Relaxed structures: Pmmn CuTe(001) on R-3m CsICl2(01-12)

8 cells of CuTe(001) on 3 of CsICl2(01-12), with [100] along [2-1-10]; the film is strained by +2.5% and −2.4% in the plane and −0.5% along its normal. The learned potential PET-MAD placed the film on the substrate, for up to three pairs of terminations. DFT then relaxed up to 6 Å on each side of the interface, with the rest of the substrate held and the rest of the film rigid, and the same atoms of each slab alone.

The interface (30 Cl, 15 Cs, 32 Cu, 15 I and 32 Te atoms), relaxed in r2SCAN+rVV10:
124
Lattice="0 6.2363 0 -16.3306 0 0 0 0 48" pbc="T T F"
Cl -15.112 3.114 7.305
Cl -9.669 3.114 7.305
Cl -4.225 3.114 7.305
I -11.557 3.12 8.97
I -6.113 3.12 8.97
I -0.669 3.12 8.97
Cs -14.28 0.005 9.138
Cs -8.837 0.005 9.138
Cs -3.393 0.005 9.138
Cl -13.477 3.122 10.721
Cl -8.033 3.122 10.721
Cl -2.59 3.122 10.721
Cl -11.524 0.005 11.433
Cl -6.081 0.005 11.433
Cl -0.637 0.005 11.433
I -13.438 0 13.134
I -7.995 0 13.134
I -2.551 0 13.134
Cs -16.16 3.118 13.134
Cs -10.717 3.118 13.134
Cs -5.273 3.118 13.134
Cl -15.352 0 14.822
Cl -9.909 0 14.822
Cl -4.465 0 14.822
Cl -13.396 3.118 15.497
Cl -7.952 3.118 15.497
Cl -2.509 3.118 15.497
Cs -12.588 0 17.185
Cs -7.144 0 17.185
Cs -1.701 0 17.185
I -15.31 3.118 17.185
I -9.866 3.118 17.185
I -4.423 3.118 17.185
Cl -11.78 3.118 18.873
Cl -6.336 3.118 18.873
Cl -0.893 3.118 18.873
Cl -15.267 0 19.548
Cl -9.824 0 19.548
Cl -4.38 0 19.548
I -11.737 0 21.235
I -6.294 0 21.235
I -0.85 0 21.235
Cs -14.459 3.118 21.235
Cs -9.016 3.118 21.235
Cs -3.572 3.118 21.235
Cl -13.651 -0.001 22.939
Cl -2.779 -0.001 22.924
Cl -8.215 6.236 22.931
Cl -11.635 3.118 23.634
Cl -6.195 3.117 23.557
Cl -0.868 3.117 23.613
Cs -0.064 6.233 25.209
I -13.628 3.115 25.302
I -8.119 3.115 25.308
Cs -10.89 6.235 25.266
Cs -5.482 6.233 25.256
I -2.786 3.114 25.387
Cl -15.642 3.11 26.808
Cl -10 3.114 26.968
Cl -4.721 3.111 27.006
Te -6.989 1.519 29.905
Te -6.99 4.626 29.901
Te -15.124 1.51 30.048
Te -11.111 1.508 30.011
Te -2.843 1.517 29.956
Te -11.114 4.64 30.012
Te -2.84 4.63 29.951
Te -15.122 4.64 30.051
Cu -9.018 1.52 31.549
Cu -4.931 1.505 31.512
Cu -9.019 4.626 31.548
Cu -4.931 4.641 31.508
Cu -0.851 1.524 31.628
Cu -0.848 4.623 31.629
Cu -13.103 1.528 31.672
Cu -13.104 4.621 31.676
Cu -6.972 3.078 32.109
Cu -6.975 6.185 32.1
Cu -11.058 3.075 32.219
Cu -2.892 3.082 32.162
Cu -15.143 6.194 32.247
Cu -11.062 6.191 32.214
Cu -2.887 6.183 32.152
Cu -15.144 3.072 32.266
Te -4.948 3.07 33.727
Te -4.947 6.192 33.728
Te -8.982 3.072 33.761
Te -0.883 3.073 33.831
Te -8.981 6.192 33.755
Te -0.882 6.194 33.821
Te -13.086 3.073 33.861
Te -13.091 6.193 33.851
Te -15.139 1.511 37.02
Te -11.057 1.511 37.02
Te -6.974 1.511 37.02
Te -2.892 1.511 37.02
Te -15.139 4.629 37.02
Te -11.057 4.629 37.02
Te -6.974 4.629 37.02
Te -2.892 4.629 37.02
Cu -13.095 1.52 38.629
Cu -9.012 1.52 38.629
Cu -4.929 1.52 38.629
Cu -0.847 1.52 38.629
Cu -13.095 4.638 38.629
Cu -9.012 4.638 38.629
Cu -4.929 4.638 38.629
Cu -0.847 4.638 38.629
Cu -15.141 3.073 39.231
Cu -11.058 3.073 39.231
Cu -6.976 3.073 39.231
Cu -2.893 3.073 39.231
Cu -15.141 6.191 39.231
Cu -11.058 6.191 39.231
Cu -6.976 6.191 39.231
Cu -2.893 6.191 39.231
Te -13.103 3.069 40.85
Te -9.021 3.069 40.85
Te -4.938 3.069 40.85
Te -0.855 3.069 40.85
Te -13.103 6.187 40.85
Te -9.021 6.187 40.85
Te -4.938 6.187 40.85
Te -0.855 6.187 40.85

The strained slab of Pmmn CuTe(001) alone (32 Cu and 32 Te atoms), relaxed in r2SCAN+rVV10:
64
Lattice="0 6.2363 0 -16.3306 0 0 0 0 24" pbc="T T F"
Te -15.148 1.51 6.617
Te -11.065 1.51 6.611
Te -6.981 1.511 6.615
Te -2.898 1.511 6.616
Te -15.147 4.627 6.617
Te -11.066 4.628 6.62
Te -6.983 4.627 6.614
Te -2.899 4.627 6.617
Cu -13.107 1.507 8.225
Cu -9.021 1.508 8.223
Cu -4.941 1.504 8.226
Cu -0.858 1.509 8.227
Cu -13.105 4.631 8.228
Cu -9.025 4.631 8.226
Cu -4.941 4.633 8.225
Cu -0.859 4.629 8.226
Cu -15.147 3.07 8.822
Cu -11.065 3.054 8.818
Cu -6.983 3.073 8.819
Cu -2.9 3.069 8.821
Cu -15.148 6.186 8.822
Cu -11.065 6.2 8.821
Cu -6.983 6.184 8.82
Cu -2.899 6.191 8.823
Te -13.105 3.07 10.419
Te -9.024 3.07 10.418
Te -4.942 3.07 10.418
Te -0.858 3.07 10.421
Te -13.105 6.185 10.422
Te -9.023 6.186 10.421
Te -4.942 6.188 10.422
Te -0.858 6.187 10.422
Te -15.146 1.511 13.523
Te -11.063 1.511 13.523
Te -6.98 1.511 13.523
Te -2.898 1.511 13.523
Te -15.146 4.629 13.523
Te -11.063 4.629 13.523
Te -6.98 4.629 13.523
Te -2.898 4.629 13.523
Cu -13.101 1.52 15.131
Cu -9.018 1.52 15.131
Cu -4.935 1.52 15.131
Cu -0.853 1.52 15.131
Cu -13.101 4.638 15.131
Cu -9.018 4.638 15.131
Cu -4.935 4.638 15.131
Cu -0.853 4.638 15.131
Cu -15.147 3.073 15.733
Cu -11.064 3.073 15.733
Cu -6.982 3.073 15.733
Cu -2.899 3.073 15.733
Cu -15.147 6.191 15.733
Cu -11.064 6.191 15.733
Cu -6.982 6.191 15.733
Cu -2.899 6.191 15.733
Te -13.109 3.069 17.352
Te -9.027 3.069 17.352
Te -4.944 3.069 17.352
Te -0.861 3.069 17.352
Te -13.109 6.187 17.352
Te -9.027 6.187 17.352
Te -4.944 6.187 17.352
Te -0.861 6.187 17.352
